Relaxed structures from a DFT study of Na on Ca's site in CaF2 (Fm-3m)

They can include metastable forms and reference structures, such as a clean host or a free molecule. Learned potentials proposed many of the starting structures, and made any amorphous part.

A periodic cell (Ca39F80Na, net moment 1 μB), relaxed in r2SCAN:
120
Lattice="-5.4383 8.1575 8.1575 -8.1575 8.1575 -5.4383 -8.1575 -5.4383 8.1575" pbc="T T T"
Ca -8.165 8.152 -5.42
F -6.802 6.799 -4.077
Ca -8.158 5.437 -2.718
F -6.792 4.078 -1.36
F -4.065 4.074 -1.362
F -9.498 6.804 -1.356
F -6.789 6.797 -1.361
F -9.475 9.523 -1.373
Ca -8.159 2.735 -0.002
Ca -2.734 2.719 0.016
Ca -5.439 5.433 0.003
Ca -10.892 5.478 0.007
Ca -8.149 8.16 -0.006
Ca -10.878 10.878 -0.007
F -6.812 1.357 1.332
F -4.084 1.357 1.345
F -9.481 9.518 1.347
F -1.357 1.37 1.352
F -12.241 4.05 1.357
F -9.526 4.087 1.364
F -6.8 4.079 1.36
F -4.078 4.08 1.36
F -12.206 6.761 1.433
F -9.496 6.808 1.358
F -6.786 6.8 1.357
F -12.16 9.593 1.411
F -12.234 12.28 1.354
Ca -2.734 0.006 2.743
Ca -8.193 0.08 2.731
Ca -10.876 2.72 2.721
Ca -5.436 2.71 2.743
Ca -13.52 5.404 2.717
Ca -8.16 5.436 2.719
Ca -10.893 8.164 2.701
Ca -13.585 10.864 2.7
F -14.958 6.796 3.854
F -4.047 -1.391 4.035
F -6.836 1.392 4.026
F -4.007 1.436 4.026
F -12.246 1.356 4.079
F -9.55 1.356 4.09
F -14.936 4.08 4.084
F -12.222 4.069 4.082
F -9.511 4.07 4.088
F -6.792 4.098 4.082
F -4.076 4.125 4.08
F -9.534 6.786 4.076
F -6.803 6.803 4.075
F -14.963 9.504 4.117
F -12.245 9.507 4.097
F -9.527 9.519 4.073
F -14.946 12.23 4.08
F -12.224 12.236 4.079
F -14.958 14.957 4.084
F -12.246 6.779 4.15
F -6.777 -1.33 4.433
Ca -10.884 -0.005 5.436
Na -5.271 0.173 5.441
Ca -13.596 2.714 5.446
Ca -8.119 2.702 5.44
Ca -16.315 5.437 5.411
Ca -5.439 5.451 5.437
Ca -8.198 8.128 5.432
Ca -13.585 8.166 5.436
Ca -10.88 10.872 5.433
Ca -10.865 5.427 5.458
Ca -16.297 10.876 5.451
F -6.776 -1.332 6.449
F -14.948 6.796 6.718
F -6.826 -4.031 6.812
F -9.484 -1.381 6.801
F -12.239 1.355 6.799
F -9.549 1.358 6.787
F -14.935 4.091 6.804
F -12.234 4.081 6.8
F -9.507 4.071 6.811
F -6.788 4.097 6.794
F -17.662 6.801 6.785
F -9.526 6.791 6.798
F -6.802 6.803 6.798
F -17.678 9.515 6.794
F -14.952 9.515 6.816
F -12.241 9.514 6.794
F -9.533 9.512 6.797
F -17.671 12.208 6.816
F -14.957 12.245 6.801
F -6.833 1.393 6.857
F -12.237 6.799 6.898
Ca -8.192 0.079 8.144
Ca -16.321 8.158 8.142
Ca -10.879 2.727 8.153
Ca -13.594 5.438 8.178
Ca -8.143 5.434 8.156
Ca -10.874 8.167 8.182
Ca -19.038 10.879 8.161
F -9.513 -1.337 9.512
F -12.233 1.363 9.514
F -9.521 1.378 9.513
F -14.933 4.089 9.52
F -12.212 4.089 9.515
F -9.498 4.075 9.53
F -17.667 6.804 9.513
F -14.948 6.819 9.481
F -9.522 6.788 9.492
F -17.677 9.512 9.511
F -14.965 9.531 9.523
F -20.396 9.555 9.521
F -12.238 6.798 9.753
Ca -10.88 0.004 10.879
Ca -13.595 2.714 10.861
Ca -16.327 5.438 10.852
Ca -10.794 5.407 10.895
Ca -19.038 8.159 10.873
F -12.237 1.397 12.234
F -14.997 4.044 12.221
F -12.259 4.125 12.227
F -17.656 6.797 12.232
F -14.919 6.775 12.212
Ca -13.721 5.32 13.595
F -15.002 4.044 14.965

A periodic cell (Ca39F80Na, charge -1), relaxed in r2SCAN:
120
Lattice="-5.4383 8.1575 8.1575 -8.1575 8.1575 -5.4383 -8.1575 -5.4383 8.1575" pbc="T T T"
F -6.751 6.748 -4.034
Ca -8.158 5.466 -2.746
F -6.797 4.079 -1.36
F -4.076 4.077 -1.361
F -9.514 6.799 -1.33
F -6.799 6.799 -1.337
F -9.515 9.513 -1.33
Na 0 0 0
Ca -8.158 2.724 -0.005
Ca -2.694 2.694 0.001
Ca -10.876 5.437 0.001
Ca -5.433 5.438 -0.008
Ca -8.159 8.155 0.006
Ca -10.877 10.875 0.002
F -6.808 1.363 1.363
F -4.107 1.359 1.36
F -1.41 1.407 1.408
F -12.206 4.071 1.361
F -9.5 4.079 1.36
F -6.791 4.079 1.359
F -4.076 4.08 1.361
F -12.235 6.789 1.361
F -9.516 6.794 1.376
F -6.795 6.795 1.359
F -12.234 9.5 1.364
F -9.52 9.513 1.377
F -12.239 12.206 1.364
Ca -8.158 -0.005 2.725
Ca -2.694 0.001 2.695
Ca -10.867 2.717 2.718
Ca -5.43 2.722 2.722
Ca -13.622 5.406 2.718
Ca -8.147 5.442 2.727
Ca -10.877 8.146 2.731
Ca -13.595 10.871 2.721
F -6.797 -1.361 4.08
F -4.076 -1.361 4.078
F -12.206 1.36 4.072
F -9.5 1.359 4.08
F -6.791 1.359 4.079
F -4.076 1.36 4.081
F -14.91 4.122 4.123
F -12.207 4.073 4.073
F -9.502 4.078 4.079
F -6.791 4.081 4.081
F -4.076 4.082 4.083
F -14.961 6.818 4.074
F -12.24 6.789 4.082
F -9.514 6.794 4.087
F -6.793 6.803 4.058
F -14.959 9.517 4.082
F -12.238 9.5 4.083
F -9.519 9.515 4.088
F -14.955 12.214 4.077
F -12.24 12.207 4.078
F -15.003 14.911 4.129
Ca -10.876 0 5.437
Ca -5.433 -0.009 5.439
Ca -13.622 2.717 5.407
Ca -8.147 2.727 5.442
Ca -16.319 5.409 5.41
Ca -10.877 5.438 5.439
Ca -13.607 8.149 5.435
Ca -16.321 10.885 5.439
Ca -10.878 10.876 5.44
Ca -8.158 -2.747 5.466
Ca -5.435 5.467 5.467
Ca -8.132 8.159 5.47
F -6.751 -4.035 6.749
F -9.514 -1.33 6.799
F -6.799 -1.338 6.8
F -12.235 1.361 6.789
F -9.516 1.376 6.794
F -6.795 1.359 6.795
F -14.961 4.073 6.819
F -12.24 4.082 6.79
F -9.514 4.087 6.795
F -6.793 4.058 6.803
F -17.678 6.794 6.795
F -14.963 6.796 6.796
F -12.252 6.798 6.799
F -9.547 6.803 6.804
F -6.844 6.754 6.754
F -17.678 9.516 6.796
F -14.963 9.517 6.798
F -12.254 9.517 6.797
F -9.548 9.516 6.806
F -17.678 12.238 6.8
F -14.957 12.237 6.797
Ca -10.877 2.73 8.147
Ca -8.159 0.005 8.156
Ca -13.607 5.435 8.15
Ca -8.132 5.47 8.159
Ca -16.324 8.154 8.155
Ca -10.887 8.159 8.159
Ca -19.06 10.876 8.183
F -9.515 -1.33 9.513
F -12.234 1.363 9.5
F -9.52 1.377 9.514
F -14.959 4.082 9.518
F -12.238 4.082 9.501
F -9.519 4.087 9.516
F -17.678 6.796 9.517
F -14.963 6.797 9.518
F -12.254 6.797 9.517
F -9.548 6.805 9.516
F -20.344 9.469 9.469
F -17.647 9.517 9.517
F -14.946 9.513 9.514
Ca -10.877 0.002 10.875
Ca -13.595 2.721 10.871
Ca -16.321 5.438 10.886
Ca -10.878 5.439 10.876
Ca -19.06 8.182 10.876
F -12.239 1.363 12.207
F -14.955 4.077 12.214
F -12.24 4.077 12.207
F -17.678 6.799 12.238
F -14.957 6.797 12.237
F -15.003 4.128 14.912
